Relaxed structures: Pnma Ca2Sn(001) on I4/mmm BaO2(001)

3 cells of Ca2Sn(001) on 8 of BaO2(001), with [100] along [100]; the film is strained by +0.3% and −4.1% in the plane and +1.2% along its normal. The learned potential PET-MAD placed the film on the substrate, for up to three pairs of terminations. DFT then relaxed up to 6 Å on each side of the interface, with the rest of the substrate held and the rest of the film rigid, and the same atoms of each slab alone.

The strained slab of Pnma Ca2Sn(001) alone (60 Ca and 30 Sn atoms), relaxed in r2SCAN+rVV10:
90
Lattice="7.5807 0 0 0 15.1614 0 0 0 35.84" pbc="T T F"
Ca 5.449 0.51 6.663
Ca 5.449 5.564 6.663
Ca 5.449 10.618 6.663
Sn 7.06 3.037 7.309
Sn 7.06 8.091 7.309
Sn 7.06 13.145 7.31
Ca 2.634 3.037 7.534
Ca 2.634 8.091 7.534
Ca 2.634 13.145 7.534
Ca 0.32 0.51 8.982
Ca 0.32 5.564 8.982
Ca 0.32 10.617 8.982
Sn 3.464 0.51 9.278
Sn 3.464 5.564 9.278
Sn 3.464 10.618 9.278
Ca 5.45 3.037 10.119
Ca 5.45 8.091 10.119
Ca 5.45 13.145 10.119
Ca 1.655 3.036 11.27
Ca 1.655 8.09 11.27
Ca 1.655 13.144 11.27
Sn 7.23 0.508 12.049
Sn 7.23 5.562 12.049
Sn 7.23 10.616 12.049
Ca 4.038 0.51 12.409
Ca 4.038 5.564 12.409
Ca 4.038 10.618 12.409
Ca 6.545 3.034 13.781
Ca 6.545 8.088 13.781
Ca 6.545 13.142 13.781
Sn 3.35 3.036 14.141
Sn 3.35 8.09 14.141
Sn 3.35 13.144 14.141
Ca 1.327 0.508 14.921
Ca 1.327 5.562 14.921
Ca 1.327 10.616 14.921
Ca 5.121 0.503 16.096
Ca 5.121 5.556 16.096
Ca 5.121 10.61 16.096
Sn 7.144 3.034 16.874
Sn 7.144 8.088 16.874
Sn 7.144 13.142 16.874
Ca 2.755 3.034 17.234
Ca 2.755 8.088 17.234
Ca 2.755 13.142 17.234
Ca 0.246 0.511 18.61
Ca 0.246 5.564 18.61
Ca 0.246 10.618 18.61
Sn 3.44 0.506 18.966
Sn 3.44 5.56 18.966
Sn 3.44 10.613 18.966
Ca 5.462 3.036 19.749
Ca 5.462 8.09 19.749
Ca 5.462 13.144 19.749
Ca 1.671 3.04 20.918
Ca 1.671 8.094 20.918
Ca 1.671 13.147 20.918
Sn 7.23 0.508 21.7
Sn 7.23 5.562 21.7
Sn 7.23 10.616 21.7
Ca 4.038 0.51 22.06
Ca 4.038 5.564 22.06
Ca 4.038 10.618 22.06
Ca 6.545 3.034 23.432
Ca 6.545 8.088 23.432
Ca 6.545 13.142 23.432
Sn 3.35 3.036 23.792
Sn 3.35 8.09 23.792
Sn 3.35 13.144 23.792
Ca 1.352 0.509 24.613
Ca 1.352 5.563 24.613
Ca 1.352 10.616 24.613
Ca 5.147 0.505 25.726
Ca 5.147 5.559 25.726
Ca 5.147 10.613 25.726
Sn 7.134 3.031 26.562
Sn 7.134 8.085 26.562
Sn 7.134 13.139 26.562
Ca 2.685 3.033 26.88
Ca 2.685 8.087 26.88
Ca 2.685 13.141 26.88
Ca 0.402 0.501 28.34
Ca 0.402 5.555 28.34
Ca 0.402 10.608 28.34
Sn 3.544 0.509 28.503
Sn 3.544 5.563 28.503
Sn 3.544 10.616 28.503
Ca 5.155 3.037 29.189
Ca 5.155 8.091 29.189
Ca 5.155 13.145 29.189
